Relaxed point defects in MgSiAsP (I212121)

Each is one defect in a periodic cell, named by the atoms that it adds and removes. Nearby atoms may have rearranged, and its site needn't be the most stable one. Unless it was free, the lattice is the bulk crystal's, which may come from another functional.

One P vacancy (As12Mg12P11Si12, charge +3), loosely relaxed in r2SCAN:
47
Lattice="-2.8903 -8.7807 -5.218 2.8903 -8.7807 5.218 -11.5612 0 0" pbc="T T T"
Si -11.556 -10.233 -3.991
Mg -8.574 -7.367 -4.04
Si -5.799 -10.301 -3.943
Mg -3.146 -7.584 -3.818
As -10.284 -5.968 -2.671
As -10.322 -11.713 -2.632
As -4.495 -11.683 -2.569
As -7.014 -8.806 -2.608
As -12.777 -8.745 -2.639
As -4.511 -5.794 -2.632
Si -11.997 -12.899 -1.618
Si -5.733 -13.165 -1.26
Si -5.773 -7.295 -1.306
Mg -8.655 -4.364 -1.267
Mg -8.717 -10.195 -1.234
Mg -2.886 -10.169 -1.185
Si -11.593 -7.297 -1.211
Mg -2.863 -4.413 -1.185
P -7.231 -11.949 -0.061
P -7.232 -6.098 -0.061
P -4.331 -14.363 -0.004
P -10.113 -8.486 -0.003
P -4.332 -8.434 -0.005
P -10.113 -2.66 -0.006
P -4.332 -2.713 -0.004
P -7.136 -0.334 0.039
P -1.527 -0.332 -0.044
P -1.433 -11.948 0.052
P -1.431 -6.098 0.052
Mg -5.78 -10.168 1.174
Mg 0.055 -10.196 1.229
Si -8.63 -7.299 1.202
Mg -5.8 -4.413 1.176
Si -2.929 -13.165 1.252
Si -2.893 -7.292 1.294
Mg -0.01 -4.363 1.254
Si -8.232 -12.904 1.603
As -9.897 -11.718 2.625
As -4.169 -11.681 2.557
As -1.655 -8.804 2.597
As -7.445 -8.745 2.633
As -4.151 -5.793 2.625
As -9.943 -5.969 2.657
Mg -5.515 -7.584 3.812
Si -2.865 -10.301 3.934
Si -8.672 -10.232 3.982
Mg -0.089 -7.368 4.029

One P vacancy (As12Mg12P11Si12, charge +1), loosely relaxed in r2SCAN:
47
Lattice="-2.8903 -8.7807 -5.218 2.8903 -8.7807 5.218 -11.5612 0 0" pbc="T T T"
Si -5.795 -10.294 -3.963
Mg -3.067 -7.524 -4.002
Mg -8.671 -7.297 -3.995
Si -11.571 -10.312 -3.927
As -10.481 -5.824 -2.795
As -12.824 -8.763 -2.654
As -6.992 -8.746 -2.654
As -4.46 -5.825 -2.663
As -4.528 -11.705 -2.578
As -10.226 -11.662 -2.529
Mg -8.742 -4.41 -1.376
Si -11.595 -7.261 -1.283
Si -5.743 -7.292 -1.307
Si -5.801 -13.149 -1.248
Mg -2.88 -10.231 -1.21
Mg -8.63 -10.125 -1.222
Mg -2.839 -4.384 -1.216
Si -11.335 -13.12 -1.041
P -7.242 -6.079 -0.084
P -1.509 -0.376 -0.099
P -4.331 -14.346 -0.006
P -7.278 -11.958 -0.038
P -1.389 -11.956 0.025
P -4.331 -8.477 -0.005
P -10.113 -8.418 -0.003
P -10.115 -2.724 -0.004
P -4.332 -2.72 -0.003
P -1.42 -6.079 0.077
P -7.152 -0.379 0.095
Si -8.888 -13.12 1.038
Si -2.863 -13.148 1.238
Mg -5.784 -10.235 1.196
Mg -0.035 -10.127 1.213
Mg -5.827 -4.382 1.211
Si -8.63 -7.261 1.275
Si -2.92 -7.292 1.296
Mg 0.077 -4.41 1.372
As -10.002 -11.664 2.523
As -4.138 -11.706 2.571
As -7.404 -8.77 2.64
As -1.674 -8.747 2.645
As -4.202 -5.826 2.651
As -9.742 -5.824 2.789
Si -8.659 -10.312 3.919
Si -2.869 -10.296 3.955
Mg -5.584 -7.545 3.973
Mg 0.007 -7.299 3.984

One P vacancy (As12Mg12P11Si12, charge -1), loosely relaxed in r2SCAN:
47
Lattice="-2.8903 -8.7807 -5.218 2.8903 -8.7807 5.218 -11.5612 0 0" pbc="T T T"
Si -5.766 -10.217 -3.981
Si -11.566 -10.245 -3.899
Mg -8.638 -7.301 -3.891
As -12.85 -8.598 -2.784
As -4.494 -11.696 -2.669
As -4.489 -5.844 -2.692
As -7.018 -8.816 -2.573
As -10.401 -11.824 -2.492
As -10.164 -5.831 -2.396
Si -5.745 -13.124 -1.259
Mg -2.856 -10.178 -1.331
Si -11.539 -7.326 -1.256
Si -5.734 -7.327 -1.285
Mg -2.877 -4.37 -1.278
Si -11.696 -13.466 -1.166
Mg -8.673 -10.356 -1.205
Mg -8.597 -4.364 -1.037
Mg -8.677 -15.813 -0.8
P -1.514 -11.981 -0.063
P -1.457 -0.251 -0.076
P -4.333 -14.366 0.002
P -10.114 -8.59 0
P -4.334 -8.543 0
P -7.156 -6.16 0.031
P -1.511 -6.159 -0.031
P -4.333 -2.655 0.001
P -10.114 -2.607 0
P -7.154 -11.982 0.063
P -7.21 -0.253 0.079
Mg 0.014 -15.807 0.796
Mg -0.071 -4.363 1.038
Si -8.535 -13.466 1.165
Mg 0.007 -10.356 1.206
Si -2.922 -13.124 1.26
Mg -5.812 -10.179 1.332
Si -8.689 -7.327 1.256
Si -2.932 -7.327 1.284
Mg -5.79 -4.37 1.278
As -10.066 -5.833 2.395
As -9.827 -11.824 2.493
As -1.649 -8.817 2.573
As -4.174 -11.696 2.67
As -4.176 -5.844 2.691
As -7.379 -8.6 2.784
Si -8.663 -10.245 3.901
Mg -0.03 -7.301 3.892
Si -2.9 -10.218 3.982

One P vacancy (As12Mg12P11Si12, atomic moments summing to 0.5 μB), loosely relaxed in r2SCAN:
47
Lattice="-2.8903 -8.7807 -5.218 2.8903 -8.7807 5.218 -11.5612 0 0" pbc="T T T"
Si -5.772 -10.233 -3.976
Si -11.567 -10.256 -3.934
Mg -8.636 -7.318 -3.949
As -12.837 -8.648 -2.75
As -4.478 -5.837 -2.694
As -4.51 -11.69 -2.635
As -7.012 -8.795 -2.599
As -10.345 -11.763 -2.539
As -10.23 -5.857 -2.516
Si -5.76 -13.137 -1.263
Mg -2.866 -10.184 -1.299
Si -11.562 -7.31 -1.258
Si -5.737 -7.312 -1.303
Mg -2.874 -4.366 -1.259
Si -11.625 -13.322 -1.214
Mg -8.667 -10.287 -1.223
Mg -8.625 -4.362 -1.166
Mg -8.675 -15.92 -0.916
P -1.461 -0.278 -0.075
P -4.332 -14.362 -0.009
P -7.189 -11.971 0.022
P -1.473 -11.974 -0.039
P -10.115 -8.543 -0.01
P -4.333 -8.512 -0.009
P -7.188 -6.127 -0.02
P -1.48 -6.121 0.002
P -4.335 -2.655 -0.011
P -10.114 -2.645 -0.011
P -7.212 -0.271 0.052
Mg -0.004 -15.95 0.917
Mg -0.038 -4.361 1.149
Si -8.597 -13.323 1.19
Si -2.905 -13.138 1.244
Mg 0.001 -10.288 1.206
Si -8.669 -7.313 1.242
Mg -5.792 -4.368 1.235
Mg -5.799 -10.179 1.285
Si -2.931 -7.31 1.285
As -9.878 -11.766 2.516
As -9.998 -5.857 2.499
As -4.156 -11.689 2.615
As -1.656 -8.796 2.578
As -7.385 -8.641 2.737
As -4.19 -5.834 2.675
Si -8.659 -10.255 3.91
Mg -0.033 -7.318 3.929
Si -2.898 -10.229 3.957

One P vacancy (As12Mg12P11Si12, charge +2, atomic moments summing to 0.4 μB), loosely relaxed in r2SCAN:
47
Lattice="-2.8903 -8.7807 -5.218 2.8903 -8.7807 5.218 -11.5612 0 0" pbc="T T T"
Mg -8.578 -7.365 -4.054
Mg -3.062 -7.43 -4.016
Si -11.563 -10.275 -3.94
Si -5.806 -10.278 -3.947
As -12.813 -8.706 -2.693
As -10.278 -5.958 -2.65
As -4.506 -5.81 -2.653
As -10.321 -11.739 -2.576
As -4.509 -11.685 -2.594
As -7.024 -8.796 -2.603
Si -11.708 -13.158 -1.323
Si -5.729 -13.171 -1.265
Si -5.763 -7.304 -1.306
Mg -8.72 -10.209 -1.248
Mg -2.886 -10.175 -1.241
Si -11.609 -7.309 -1.217
Mg -8.646 -4.376 -1.235
Mg -2.878 -4.411 -1.208
P -4.317 -14.362 -0.008
P -7.208 -11.942 -0.047
P -1.469 -11.944 -0.002
P -10.131 -8.505 -0.007
P -4.332 -8.463 -0.01
P -7.226 -6.117 -0.044
P -1.455 -6.099 0.04
P -10.114 -2.662 -0.012
P -4.328 -2.7 -0.015
P -1.523 -0.315 -0.049
P -7.156 -0.356 0.064
Si -2.905 -13.139 1.246
Mg -5.773 -10.16 1.219
Mg -0.001 -10.236 1.204
Si -8.676 -7.29 1.229
Mg -5.812 -4.385 1.2
Mg -0.019 -4.35 1.226
Si -2.915 -7.298 1.291
Si -8.248 -12.905 1.593
As -9.906 -11.703 2.619
As -4.173 -11.695 2.577
As -1.668 -8.799 2.596
As -7.45 -8.728 2.647
As -9.982 -5.885 2.565
As -4.175 -5.808 2.645
Si -2.878 -10.294 3.937
Mg -5.574 -7.543 3.91
Si -8.67 -10.225 3.985
Mg -0.045 -7.339 3.953

One interstitial H atom (As12HMg12P12Si12, charge +1), loosely relaxed in r2SCAN:
49
Lattice="-2.8903 -8.7807 -5.218 2.8903 -8.7807 5.218 -11.5612 0 0" pbc="T T T"
Si -11.505 -10.267 -3.976
Si -5.773 -10.299 -3.973
Mg -8.626 -7.328 -4.012
Mg -3.088 -7.656 -3.791
As -10.241 -11.715 -2.637
As -4.491 -11.73 -2.628
As -12.742 -8.819 -2.598
As -6.991 -8.793 -2.642
As -10.259 -5.861 -2.613
As -4.49 -5.846 -2.609
Si -5.742 -13.182 -1.276
Si -11.573 -13.11 -1.336
Si -11.535 -7.306 -1.257
Si -5.753 -7.335 -1.278
Mg -2.855 -10.279 -1.215
Mg -8.634 -10.222 -1.236
Mg -8.619 -4.398 -1.225
Mg -2.84 -4.4 -1.209
P -1.482 -0.341 -0.073
P -4.301 -14.37 -0.012
P -10.012 -14.239 -0.039
P -1.4 -11.976 0.007
P -7.158 -11.943 -0.033
P -10.078 -8.498 -0.007
P -4.288 -8.511 -0.03
P -7.187 -6.139 -0.017
P -1.421 -6.13 0.012
P -10.077 -2.668 -0.004
P -4.322 -2.703 -0.013
P -7.162 -0.303 0.007
H -10.916 -14.516 1.006
Si -2.857 -13.18 1.241
Mg -5.716 -10.234 1.206
Mg 0.044 -10.227 1.21
Mg -5.738 -4.437 1.203
Mg 0.038 -4.405 1.209
Si -8.533 -13.086 1.301
Si -8.621 -7.322 1.256
Si -2.873 -7.328 1.274
As -9.886 -11.707 2.602
As -4.107 -11.723 2.589
As -7.375 -8.794 2.602
As -1.609 -8.793 2.601
As -9.89 -5.869 2.605
As -4.145 -5.883 2.651
Si -8.624 -10.261 3.94
Si -2.85 -10.272 3.937
Mg -5.749 -7.414 4.045
Mg 0.012 -7.318 3.978

One interstitial H atom (As12HMg12P12Si12, charge -1), loosely relaxed in r2SCAN:
49
Lattice="-2.8903 -8.7807 -5.218 2.8903 -8.7807 5.218 -11.5612 0 0" pbc="T T T"
Mg -8.655 -7.282 -3.961
Mg -2.864 -7.295 -4.013
Si -11.492 -10.195 -3.946
Si -5.811 -10.196 -3.869
As -10.259 -11.674 -2.585
As -12.793 -8.758 -2.598
As -10.31 -5.805 -2.605
As -4.467 -5.814 -2.558
As -4.53 -11.671 -2.54
As -7.066 -8.743 -2.52
Si -11.56 -13.162 -1.297
Si -11.547 -7.275 -1.262
Si -5.742 -13.164 -1.223
Mg -2.891 -10.212 -1.196
Si -5.756 -7.278 -1.225
Mg -8.622 -4.4 -1.207
Mg -2.773 -4.276 -1.204
Mg -8.665 -10.241 -1.111
Si -11.83 -1.819 -1
H -1.063 -2.944 -0.167
P -10.096 -14.377 -0.074
P -4.291 -14.366 0.031
P -7.179 -11.984 0.03
P -1.441 -11.973 -0.028
P -4.33 -8.49 0.047
P -10.103 -8.448 0.002
P -7.201 -6.109 0.049
P -1.43 -6.101 0.005
P -9.978 -2.66 0.037
P -4.315 -2.619 0.028
P -7.181 -0.211 -0.002
P -1.478 -0.254 0.079
Mg -0.031 -10.177 1.115
Si -8.671 -13.178 1.205
Mg -5.744 -4.368 1.235
Mg -0.031 -4.266 1.166
Si -2.845 -13.157 1.285
Mg -5.835 -10.183 1.315
Si -8.632 -7.335 1.333
Si -2.867 -7.282 1.278
As -9.978 -11.693 2.383
As -4.118 -11.684 2.613
As -1.603 -8.759 2.608
As -9.944 -5.807 2.564
As -4.121 -5.836 2.638
As -7.566 -8.879 2.733
Mg -5.821 -7.38 3.895
Si -2.862 -10.218 3.968
Mg 0.05 -7.302 3.993

One interstitial H atom (As12HMg12P12Si12, atomic moments summing to 0.3 μB), loosely relaxed in r2SCAN:
49
Lattice="-2.8903 -8.7807 -5.218 2.8903 -8.7807 5.218 -11.5612 0 0" pbc="T T T"
Mg -2.858 -7.352 -4.069
Si -5.773 -10.254 -3.963
Mg -8.657 -7.303 -3.975
Si -11.555 -10.235 -3.944
As -4.501 -5.863 -2.668
As -10.334 -11.701 -2.605
As -4.511 -11.703 -2.617
As -7.024 -8.79 -2.613
As -12.805 -8.749 -2.618
As -10.28 -5.852 -2.561
H -9.461 -14.245 -1.342
Si -5.769 -13.151 -1.261
Si -11.693 -13.068 -1.273
Si -5.773 -7.312 -1.274
Mg -2.875 -4.414 -1.263
Mg -8.68 -10.23 -1.214
Mg -2.916 -10.192 -1.242
Si -11.563 -7.302 -1.239
Mg -8.657 -4.375 -1.175
P -10.108 -14.271 -0.022
P -4.342 -14.345 0.014
P -7.2 -11.944 0.002
P -1.514 -11.901 0.021
P -10.103 -8.491 0.024
P -4.341 -8.495 0.015
P -7.204 -6.111 0.003
P -1.458 -6.121 0.007
P -4.311 -2.694 0.001
P -10.112 -2.634 0.005
P -7.169 -0.3 0.048
P -1.449 -0.277 -0.015
Mg -5.77 -10.22 1.247
Mg 0.013 -10.23 1.238
Mg -0.013 -4.378 1.19
Si -8.588 -13.172 1.275
Si -2.908 -13.148 1.272
Si -8.647 -7.282 1.279
Si -2.883 -7.321 1.285
Mg -5.777 -4.398 1.252
As -9.9 -11.72 2.587
As -4.15 -11.707 2.641
As -1.626 -8.785 2.636
As -7.406 -8.746 2.642
As -4.137 -5.859 2.643
As -9.961 -5.832 2.606
Si -8.667 -10.238 3.948
Si -2.868 -10.27 3.974
Mg -0.012 -7.305 4.02
Mg -5.692 -7.414 4.057

One interstitial Li atom (As32LiMg32P32Si32, charge +1), relaxed in r2SCAN:
129
Lattice="-11.5612 0 10.436 11.5612 0 10.436 0 11.7076 10.436" pbc="T T T"
As 1.65 0.016 2.608
Si 2.896 1.443 3.992
Si -2.886 1.459 3.952
Mg 0.001 4.388 3.989
P -1.441 0.262 5.214
P 4.358 0.258 5.224
P 1.451 2.666 5.223
Si 0 1.458 6.48
As -4.536 -0.001 7.818
As 1.254 -0.001 7.828
As -1.253 2.933 7.819
As 4.533 2.929 7.825
As 1.24 5.865 7.838
Mg -2.864 1.423 9.181
Mg -8.677 1.453 9.198
Mg 2.894 1.461 9.215
Mg 8.676 1.461 9.226
Si -0.001 4.389 9.175
Si 5.782 4.388 9.181
Mg -2.883 7.327 9.198
Mg 2.888 7.316 9.225
Si 0.002 10.242 9.178
P -4.329 3.184 10.396
P 1.445 3.193 10.431
P 7.23 3.193 10.436
P -1.449 5.597 10.428
P 4.334 5.584 10.435
P 1.443 9.048 10.444
Mg -5.788 1.396 11.654
Mg 0.01 1.457 11.651
Mg 5.782 1.466 11.66
Si -2.863 4.391 11.694
Si 2.889 4.388 11.697
Mg 0.007 7.314 11.663
Li -5.788 4.386 11.877
As 7.419 -0.001 13.041
As -1.636 2.917 13.036
As 4.138 2.924 13.041
As 9.922 2.928 13.045
As 1.64 5.851 13.044
As 7.423 5.856 13.04
As -1.65 8.76 13.045
As 4.142 8.778 13.04
As -7.411 2.943 13.08
As -4.152 5.834 13.079
Si -2.882 1.455 14.393
Si 2.888 1.462 14.388
Mg -0.002 4.392 14.424
Mg 5.782 4.389 14.417
Si -8.676 7.322 14.394
Si -2.898 7.333 14.427
Si 2.889 7.317 14.388
Si 8.674 7.317 14.388
Mg 0.001 10.242 14.425
Mg 5.784 10.235 14.42
Mg -5.785 10.252 14.423
Mg -5.781 4.387 14.665
P -1.44 0.26 15.649
P 4.333 0.263 15.645
P 1.436 2.659 15.642
P 7.224 2.656 15.639
P 4.34 6.122 15.641
P 10.125 6.122 15.643
P 1.444 8.514 15.649
P 7.228 8.517 15.645
P -4.306 2.63 15.696
P -7.254 6.145 15.697
P -1.451 6.114 15.659
P -4.358 8.518 15.661
Mg 2.88 4.395 16.845
Mg 8.681 4.384 16.845
Si -5.772 1.448 16.944
Si 0.003 1.459 16.912
Si 5.782 1.457 16.895
Mg -8.691 4.394 16.912
Mg -2.871 4.384 16.91
Si -5.79 7.328 16.944
Si 0.001 7.319 16.915
Si 5.78 7.323 16.897
Mg -2.888 10.244 16.876
Mg 2.887 10.242 16.877
As 4.513 2.917 18.231
As 7.05 5.863 18.23
As -1.241 2.914 18.274
As -4.533 5.849 18.261
As 1.253 5.845 18.255
As -7.044 8.789 18.277
As -1.254 8.778 18.262
As 4.534 8.779 18.254
As 10.313 8.787 18.257
As 7.046 11.697 18.276
Si 5.781 4.391 19.52
Si 0.001 4.389 19.611
Mg 2.863 7.355 19.617
Si -5.779 10.244 19.61
Si 0.001 10.241 19.608
Si 5.78 10.242 19.607
Mg -2.893 7.317 19.651
P 4.328 5.595 20.831
P 1.448 3.18 20.864
P -1.444 5.586 20.868
P -4.339 9.049 20.873
P 1.443 9.05 20.875
P 7.239 9.054 20.859
P -7.24 11.434 20.86
P -1.441 11.436 20.874
P 4.341 11.437 20.873
P 10.12 11.435 20.881
Mg -0.007 1.464 22.1
Si -2.889 4.391 22.133
Si 2.862 4.387 22.129
Mg -5.781 7.313 22.094
Mg -0.009 7.322 22.089
Mg 5.791 7.383 22.09
Si -8.672 10.241 22.138
Si -2.888 10.239 22.131
Si 2.889 10.247 22.132
Si 8.672 10.243 22.14
As 1.638 5.861 23.474
As -1.64 8.78 23.478
As 4.137 8.78 23.481
As -4.135 11.705 23.482
As 1.64 11.706 23.477
Mg 0.001 10.243 24.859
P 1.442 8.518 26.084
Si -0.002 7.321 27.347
Mg -2.889 10.242 27.308
Mg 2.89 10.244 27.308
As 1.25 11.7 28.692

One interstitial Cl atom (As12ClMg12P12Si12, charge -1), loosely relaxed in r2SCAN:
49
Lattice="-2.8903 -8.7807 -5.218 2.8903 -8.7807 5.218 -11.5612 0 0" pbc="T T T"
Mg -2.801 -7.363 -4.091
Mg -8.663 -7.285 -4.086
Si -5.768 -10.168 -3.953
Si -11.549 -10.278 -3.94
As -4.52 -5.948 -2.888
As -4.553 -11.713 -2.641
As -12.783 -8.781 -2.622
As -7.031 -8.72 -2.612
As -10.256 -5.853 -2.616
As -10.309 -11.68 -2.543
Mg -2.881 -4.376 -1.412
Mg -2.899 -10.254 -1.266
Si -11.494 -7.343 -1.259
Si -5.74 -7.274 -1.252
Si -11.564 -13.156 -1.245
Si -5.773 -13.138 -1.212
Mg -8.614 -10.221 -1.226
Mg -8.611 -4.418 -1.189
P -1.376 -6.146 -0.07
P -10.097 -14.318 0.014
P -4.311 -14.288 0.009
P -7.202 -11.933 0.03
P -1.427 -11.931 -0.012
P -10.092 -8.559 0.007
P -4.312 -8.565 0.01
Cl -4.308 -5.496 0.027
P -10.096 -2.696 0.011
P -4.318 -2.526 0.019
P -7.247 -0.286 0.032
P -1.385 -0.28 -0.011
P -7.25 -6.14 0.095
Si -2.852 -13.136 1.233
Mg -0.002 -10.229 1.237
Mg -0.018 -4.418 1.211
Si -8.626 -13.157 1.269
Mg -5.728 -10.254 1.281
Si -8.695 -7.341 1.277
Si -2.881 -7.285 1.28
Mg -5.745 -4.391 1.465
As -9.88 -11.681 2.571
As -7.406 -8.781 2.638
As -1.593 -8.74 2.629
As -9.931 -5.851 2.635
As -4.078 -11.714 2.659
As -4.097 -5.974 2.937
Si -8.64 -10.272 3.961
Si -2.863 -10.176 3.976
Mg -5.841 -7.37 4.125
Mg 0.03 -7.289 4.09

One interstitial Cl atom (As12ClMg12P12Si12, charge +1), loosely relaxed in r2SCAN:
49
Lattice="-2.8903 -8.7807 -5.218 2.8903 -8.7807 5.218 -11.5612 0 0" pbc="T T T"
Si -5.816 -10.257 -3.951
Si -11.397 -10.043 -3.981
Mg -8.651 -7.206 -4.003
Mg -2.907 -7.249 -4.03
As -10.343 -11.691 -2.683
As -12.809 -8.71 -2.651
As -7.062 -8.735 -2.659
As -10.352 -5.804 -2.61
As -4.534 -5.803 -2.636
As -4.762 -11.653 -2.388
Si -11.604 -13.139 -1.3
Mg -8.688 -10.236 -1.282
Mg -2.883 -10.22 -1.291
Si -11.571 -7.283 -1.255
Si -5.793 -7.292 -1.314
Mg -8.607 -4.427 -1.326
Si -5.974 -13.197 -1.19
Mg -2.907 -4.374 -1.173
P -9.793 -2.348 -0.321
P -4.326 -14.313 -0.094
P -4.36 -8.511 -0.069
P -7.124 -0.126 -0.073
P -10.157 -14.306 -0.023
P -1.459 -11.93 -0.049
P -10.115 -8.491 -0.045
P -7.231 -6.096 -0.049
P -1.513 -6.146 0.015
P -4.364 -2.637 -0.01
P -7.342 -11.972 0.053
P -1.374 -0.33 0.076
Mg -5.779 -10.259 1.098
Cl 0.419 -3.032 1.128
Si -2.888 -13.119 1.219
Mg 0.006 -10.222 1.175
Si -2.949 -7.354 1.234
Si -8.679 -7.285 1.197
Mg -5.811 -4.369 1.174
Si -8.763 -13.143 1.302
Mg -0.607 -5.059 2.072
As -7.377 -8.733 2.476
As -9.981 -11.675 2.649
As -4.143 -11.645 2.551
As -1.614 -8.756 2.568
As -4.216 -5.862 2.563
As -9.891 -5.996 2.732
Si -8.679 -10.112 3.797
Si -2.863 -10.205 3.911
Mg -5.839 -7.273 3.981
Mg 0.021 -7.46 4.144

One interstitial Cl atom (As12ClMg12P12Si12, atomic moments summing to 0.5 μB), loosely relaxed in r2SCAN:
49
Lattice="-2.8903 -8.7807 -5.218 2.8903 -8.7807 5.218 -11.5612 0 0" pbc="T T T"
Si -5.625 -10.315 -4.152
Mg -8.651 -7.455 -3.951
Mg -3.03 -7.408 -4.032
Si -11.586 -10.287 -3.946
As -5.967 -8.105 -3.393
As -4.536 -11.741 -2.65
As -10.39 -11.787 -2.567
As -12.874 -8.803 -2.648
As -10.322 -5.973 -2.604
As -4.435 -5.64 -2.596
Cl -8.234 -9.213 -2.319
Si -11.644 -13.248 -1.273
Si -5.827 -13.186 -1.327
Mg -2.902 -10.269 -1.276
Si -5.657 -7.167 -1.255
Mg -8.68 -4.448 -1.3
Si -11.65 -7.357 -1.245
Mg -2.788 -4.243 -1.209
Mg -9.162 -10.542 -0.652
P -4.314 -8.503 -0.058
P -10.19 -14.471 -0.028
P -4.416 -14.369 -0.021
P -7.26 -12.081 -0.009
P -1.49 -11.989 -0.028
P -7.272 -6.167 -0.046
P -1.512 -6.099 -0.028
P -10.075 -2.751 -0.029
P -4.376 -2.643 -0.028
P -7.294 -0.293 -0.015
P -10.369 -8.497 0.218
Mg -5.77 -10.293 1.063
Si -8.664 -13.352 1.206
Si -2.952 -13.148 1.22
Mg 0.012 -4.456 1.217
Mg -5.834 -4.382 1.203
Si -8.717 -7.373 1.253
Si -2.929 -7.303 1.254
Mg -0.174 -10.309 1.379
As -9.827 -11.748 2.438
As -7.328 -8.822 2.465
As -4.205 -11.697 2.565
As -9.983 -5.955 2.64
As -4.21 -5.861 2.573
As -1.725 -8.749 2.67
Si -8.501 -10.358 3.777
Si -2.974 -10.242 3.944
Mg -5.813 -7.36 3.96
Mg -0.038 -7.38 4.091
P 1.579 -9.205 4.937

One interstitial Fe atom (As12FeMg12P12Si12, charge +2, atomic moments summing to 3.6 μB), relaxed in r2SCAN:
49
Lattice="-2.8903 -8.7807 -5.218 2.8903 -8.7807 5.218 -11.5612 0 0" pbc="T T T"
Si -11.564 -10.313 -3.955
Mg -8.639 -7.302 -3.964
Mg -2.883 -7.328 -3.967
Si -5.732 -10.191 -3.944
As -10.301 -11.806 -2.6
As -4.553 -11.737 -2.634
As -12.802 -8.834 -2.613
As -7.033 -8.768 -2.589
As -10.341 -5.875 -2.628
As -4.545 -5.841 -2.604
Si -5.835 -13.153 -1.277
Si -11.605 -7.323 -1.27
Mg -2.83 -4.385 -1.299
Si -11.664 -13.155 -1.221
Mg -8.665 -10.262 -1.236
Mg -2.917 -10.277 -1.247
Si -5.756 -7.331 -1.243
Mg -8.711 -4.41 -1.23
P -10.114 -14.371 -0.067
P -4.182 -2.563 -0.127
P -4.37 -14.363 -0.031
P -7.214 -11.944 0.004
P -10.141 -8.53 -0.045
P -4.332 -8.535 -0.012
P -1.482 -6.117 -0.009
P -10.122 -2.67 -0.021
P -1.411 -0.235 0.004
P -1.482 -11.955 0.057
P -7.229 -6.12 0.072
P -7.11 -0.383 0.13
Mg -5.624 -4.191 0.976
Si -8.638 -13.144 1.234
Mg -5.759 -10.242 1.238
Mg -0.039 -10.195 1.24
Si -2.952 -7.301 1.247
Mg -0.036 -4.379 1.168
Si -2.94 -13.181 1.266
Si -8.732 -7.354 1.254
As -9.91 -11.661 2.548
As -4.157 -11.724 2.644
As -7.397 -8.735 2.621
As -1.685 -8.719 2.605
As -9.976 -5.858 2.603
Fe -7.057 -5.822 2.6
As -4.295 -5.846 2.608
Si -2.863 -10.247 3.918
Si -8.67 -10.232 3.964
Mg -0.028 -7.342 4.038
Mg -5.643 -7.527 4.215

One interstitial Fe atom (As12FeMg12P12Si12, charge +4, atomic moments summing to 3.6 μB), loosely relaxed in r2SCAN:
49
Lattice="-2.8903 -8.7807 -5.218 2.8903 -8.7807 5.218 -11.5612 0 0" pbc="T T T"
Si -11.558 -10.334 -3.978
Mg -8.642 -7.286 -3.953
Mg -2.869 -7.325 -3.969
Si -5.73 -10.172 -3.923
As -4.572 -11.766 -2.663
As -10.33 -11.845 -2.58
As -12.802 -8.863 -2.629
As -7.054 -8.756 -2.576
As -10.347 -5.856 -2.622
As -4.55 -5.83 -2.585
Mg -2.912 -10.322 -1.28
Si -11.614 -7.337 -1.295
Mg -2.815 -4.372 -1.32
Si -11.718 -13.184 -1.212
Si -5.834 -13.127 -1.242
Mg -8.678 -10.262 -1.233
Si -5.732 -7.364 -1.229
Mg -8.702 -4.437 -1.177
P -4.131 -2.521 -0.161
P -10.082 -14.368 -0.139
P -10.155 -8.53 -0.068
P -4.384 -14.357 -0.026
P -7.221 -11.917 0.004
P -4.319 -8.584 -0.027
P -1.489 -6.121 -0.045
P -10.128 -2.673 -0.027
P -1.406 -0.225 0.03
P -1.504 -11.97 0.075
P -7.179 -6.144 0.19
P -7.085 -0.393 0.157
Mg -5.616 -4.102 0.912
Mg -0.049 -4.391 1.14
Si -8.634 -13.121 1.229
Mg -0.067 -10.179 1.222
Si -2.949 -7.327 1.194
Si -2.962 -13.19 1.29
Mg -5.761 -10.249 1.254
Si -8.807 -7.354 1.272
As -9.91 -11.609 2.523
As -7.432 -8.722 2.596
As -1.696 -8.694 2.612
As -10.036 -5.862 2.604
Fe -6.809 -5.751 2.58
As -4.28 -5.847 2.598
As -4.17 -11.729 2.682
Si -2.859 -10.239 3.917
Si -8.672 -10.22 3.988
Mg -0.036 -7.345 4.068
Mg -5.685 -7.606 4.243

One interstitial Fe atom (As12FeMg12P12Si12, atomic moments summing to 2.1 μB), loosely relaxed in r2SCAN:
49
Lattice="-2.8903 -8.7807 -5.218 2.8903 -8.7807 5.218 -11.5612 0 0" pbc="T T T"
Si -11.556 -10.268 -3.959
Mg -8.663 -7.314 -3.955
Mg -2.863 -7.32 -4.021
Si -5.749 -10.222 -3.939
As -10.323 -11.757 -2.611
As -4.526 -11.712 -2.605
As -12.812 -8.798 -2.615
As -7.012 -8.765 -2.584
As -4.517 -5.859 -2.627
As -10.323 -5.847 -2.618
Si -11.626 -13.208 -1.288
Si -5.787 -13.17 -1.263
Si -11.573 -7.316 -1.276
Mg -2.866 -4.389 -1.269
Mg -8.677 -10.255 -1.245
Mg -2.883 -10.259 -1.213
Si -5.758 -7.294 -1.219
Mg -8.658 -4.402 -1.225
P -10.105 -14.41 -0.097
P -4.355 -14.358 0.025
P -7.219 -11.964 -0.015
P -1.437 -11.974 0.024
P -10.105 -8.497 -0.03
P -4.314 -8.513 0.007
P -1.454 -6.115 -0.021
P -10.102 -2.668 -0.018
P -4.267 -2.622 -0.044
P -7.172 -0.305 0.047
P -1.408 -0.284 0.011
P -7.217 -6.085 0.06
Mg -5.692 -4.296 1.145
Si -8.665 -13.18 1.204
Mg -5.779 -10.234 1.217
Mg 0.003 -10.213 1.206
Mg -0.02 -4.37 1.183
Si -2.892 -13.163 1.267
Si -8.71 -7.288 1.293
Si -2.886 -7.301 1.262
As -9.92 -11.705 2.555
As -4.142 -11.697 2.614
As -7.422 -8.765 2.602
As -1.63 -8.755 2.614
As -10.078 -5.874 2.638
Fe -7.384 -5.855 2.58
As -4.177 -5.85 2.607
Si -8.661 -10.261 3.941
Si -2.869 -10.238 3.941
Mg -5.693 -7.426 4.039
Mg -0.029 -7.356 4.097
